Relaxed structures: P42/mnm CoF2(101) on P63/mmc BaNiO3(10-10)

1 cell of CoF2(101) on 1 of BaNiO3(10-10), with [010] along [0001]; the film is strained by +2.9% and +0.0% in the plane and −1.4% along its normal. The learned potential PET-MAD placed the film on the substrate, for up to three pairs of terminations. DFT then relaxed up to 6 Å on each side of the interface, with the rest of the substrate held and the rest of the film rigid, and the same atoms of each slab alone.

The strained slab of P42/mnm CoF2(101) alone (14 Co and 28 F atoms), relaxed in r2SCAN+rVV10:
42
Lattice="4.7635 0 0 0 5.6156 0 0 0 30.24" pbc="T T F"
F 2.369 1.422 6.656
F 2.779 4.229 6.655
Co 3.643 2.68 7.41
Co 1.506 5.487 7.409
F 4.71 0.984 8.078
F 0.439 3.792 8.078
F 2.842 2.484 9.254
F 2.308 5.292 9.253
Co 3.789 0.833 9.944
Co 1.362 3.641 9.944
F 0.455 2.002 10.72
F 4.696 4.81 10.72
F 2.828 0.739 11.756
F 2.323 3.547 11.757
Co 1.385 1.904 12.535
Co 3.766 4.713 12.535
F 0.446 0.263 13.316
F 4.707 3.073 13.315
F 2.323 1.749 14.34
F 2.828 4.556 14.339
Co 1.385 0.106 15.118
Co 3.766 2.915 15.118
F 4.707 1.275 15.898
F 0.446 4.08 15.899
F 2.828 2.758 16.922
F 2.323 5.567 16.923
Co 3.766 1.117 17.701
Co 1.385 3.923 17.702
F 0.446 2.282 18.483
F 4.707 5.092 18.482
F 2.841 1.02 19.515
F 2.313 3.827 19.514
Co 1.42 2.193 20.296
Co 3.734 5.001 20.295
F 0.461 0.548 20.975
F 4.695 3.357 20.974
F 2.331 2.051 22.157
F 2.826 4.86 22.157
Co 1.245 0.376 22.812
Co 3.914 3.184 22.81
F 4.735 1.632 23.584
F 0.421 4.44 23.585
